Relaxed point defects in CaBi2O6 (P-31m)

Each is one defect in a periodic cell, named by the atoms that it adds and removes. Nearby atoms may have rearranged, and its site needn't be the most stable one. Unless it was free, the lattice is the bulk crystal's, which may come from another functional.

One interstitial B atom (BBi12Ca6O36, charge +3), loosely relaxed in r2SCAN:
55
Lattice="0 -9.5856 0 -8.3013 -4.7928 0 0 0 -10.002" pbc="T T T"
Ca -5.454 -9.553 -9.969
Ca -2.741 -4.813 -9.97
Ca -0.009 -9.56 -9.911
O -6.477 -11.324 -8.755
O -3.47 -9.57 -8.684
O -6.492 -7.874 -8.662
O -6.281 -4.817 -8.686
O -3.721 -3.095 -8.698
O -0.974 -1.757 -8.706
O -1.028 -7.78 -8.562
O -0.783 -4.805 -8.637
O -3.635 -6.469 -8.506
Bi -8.184 -11.141 -7.576
Bi -5.496 -3.209 -7.572
Bi -8.276 -7.979 -7.51
Bi -5.51 -6.402 -7.508
Bi -2.742 -1.618 -7.549
Bi -2.771 -8.042 -7.423
O -7.274 -12.604 -6.387
O -4.511 -11.331 -6.398
O -7.482 -9.583 -6.373
O -1.746 -3.057 -6.368
O -1.931 -9.619 -6.345
O -4.52 -7.862 -6.294
O -7.264 -6.555 -6.345
O -4.851 -4.785 -6.33
O -1.638 -6.553 -6.02
Ca -8.174 -4.856 -5.087
Ca -2.982 -4.546 -5.072
Ca -5.532 -9.628 -5.024
B -1.177 -6.599 -4.704
O -0.904 -5.414 -4.03
O -1.014 -7.767 -3.928
O -3.54 -9.555 -3.699
O -3.716 -6.494 -3.668
O -3.833 -2.954 -3.709
O -0.98 -1.773 -3.73
O -6.554 -11.292 -3.562
O -6.526 -7.848 -3.598
O -6.267 -4.749 -3.628
Bi -2.759 -11.163 -2.567
Bi -2.824 -8.004 -2.505
Bi -5.479 -6.322 -2.486
Bi -8.233 -7.799 -2.405
Bi -5.495 -3.173 -2.438
Bi -8.23 -11.193 -2.339
O -1.863 -9.561 -1.485
O -1.784 -3.148 -1.477
O -7.603 -9.495 -1.351
O -1.739 -6.591 -1.368
O -7.294 -12.698 -1.29
O -4.48 -11.264 -1.342
O -4.524 -7.803 -1.311
O -7.25 -6.396 -1.294
O -4.671 -4.759 -1.34

One interstitial B atom (BBi12Ca6O36, charge +1), loosely relaxed in r2SCAN:
55
Lattice="0 -9.5856 0 -8.3013 -4.7928 0 0 0 -10.002" pbc="T T T"
O -6.499 -7.845 -8.677
O -0.775 -4.767 -8.73
O -3.751 -3.053 -8.658
O -0.979 -1.704 -8.656
O -6.559 -11.356 -8.583
O -3.518 -9.583 -8.645
O -0.935 -7.934 -8.562
O -3.757 -6.522 -8.647
O -6.417 -4.737 -8.528
Bi -8.281 -7.984 -7.554
Bi -0.064 -6.334 -7.556
Bi -2.769 -7.998 -7.477
Bi -5.524 -6.378 -7.498
Bi -5.472 -3.184 -7.478
Bi -2.741 -1.591 -7.497
O -7.542 -9.605 -6.377
O -1.783 -6.49 -6.352
O -1.738 -3.072 -6.371
O -4.522 -11.301 -6.332
O -1.992 -9.586 -6.316
O -4.528 -7.841 -6.339
O -7.272 -6.584 -6.344
O -4.768 -4.777 -6.313
O -7.275 -12.506 -6.022
Ca -5.511 -9.496 -5.022
Ca -2.778 -4.768 -4.965
Ca -0.068 -0.326 -4.987
B -7.436 -12.099 -4.684
O -0.296 -7.678 -4.041
O -6.526 -11.388 -3.902
O -3.67 -9.774 -3.687
O -6.627 -7.84 -3.708
O -3.919 -6.382 -3.74
O -1.095 -1.852 -3.686
O -0.772 -4.876 -3.589
O -6.433 -4.77 -3.606
O -3.795 -3.17 -3.583
Bi -2.783 -8.019 -2.689
Bi -5.569 -6.428 -2.519
Bi -0.033 -3.203 -2.488
Bi -2.826 -1.636 -2.464
Bi -5.527 -3.291 -2.435
Bi -0.09 -6.343 -2.257
O -4.531 -7.906 -1.455
O -1.997 -9.691 -1.365
O -7.386 -9.563 -1.372
O -7.317 -12.646 -1.333
O -4.654 -11.348 -1.335
O -7.339 -6.534 -1.35
O -1.798 -3.141 -1.337
O -1.771 -6.52 -1.165
O -4.86 -4.86 -1.247
Ca -5.444 -9.521 -0.031
Ca -2.824 -4.796 -0.007
Ca -0.063 -0.042 -0.04

One interstitial B atom (BBi12Ca6O36, charge +2, atomic moments summing to 0.9 μB), loosely relaxed in r2SCAN:
55
Lattice="0 -9.5856 0 -8.3013 -4.7928 0 0 0 -10.002" pbc="T T T"
Ca -5.49 -9.578 -9.966
Ca -2.822 -4.784 -9.985
Ca -0.022 -0.023 -10
O -3.514 -9.582 -8.666
O -6.504 -7.846 -8.68
O -0.774 -4.772 -8.737
O -3.773 -3.05 -8.662
O -0.982 -1.708 -8.675
O -6.562 -11.374 -8.565
O -0.946 -7.915 -8.585
O -3.754 -6.516 -8.648
O -6.412 -4.735 -8.517
Bi -8.288 -7.981 -7.562
Bi -0.072 -6.336 -7.552
Bi -2.769 -7.999 -7.485
Bi -5.522 -6.382 -7.501
Bi -2.743 -1.593 -7.515
Bi -5.474 -3.194 -7.449
O -7.554 -9.604 -6.377
O -1.785 -6.497 -6.352
O -1.743 -3.067 -6.378
O -4.525 -11.292 -6.334
O -1.993 -9.593 -6.336
O -4.524 -7.838 -6.342
O -7.265 -6.6 -6.341
O -4.763 -4.79 -6.298
O -7.309 -12.521 -6.014
Ca -5.517 -9.487 -5.049
Ca -2.749 -4.78 -4.989
Ca -0.077 -0.334 -5.019
B -7.485 -12.111 -4.682
O -0.346 -7.686 -4.024
O -6.567 -11.395 -3.906
O -3.596 -9.689 -3.71
O -6.609 -7.852 -3.674
O -3.85 -6.454 -3.678
O -1.074 -1.86 -3.692
O -0.769 -4.867 -3.569
O -6.383 -4.785 -3.635
O -3.79 -3.139 -3.637
Bi -2.858 -8.025 -2.539
Bi -5.59 -6.424 -2.497
Bi -5.504 -3.284 -2.464
Bi -0.031 -3.203 -2.464
Bi -2.805 -1.63 -2.51
Bi -0.047 -6.347 -2.288
O -4.634 -11.305 -1.403
O -1.954 -9.649 -1.405
O -4.595 -7.908 -1.378
O -7.283 -12.638 -1.345
O -7.421 -9.567 -1.331
O -7.355 -6.512 -1.343
O -4.834 -4.852 -1.272
O -1.814 -3.109 -1.339
O -1.78 -6.574 -1.242
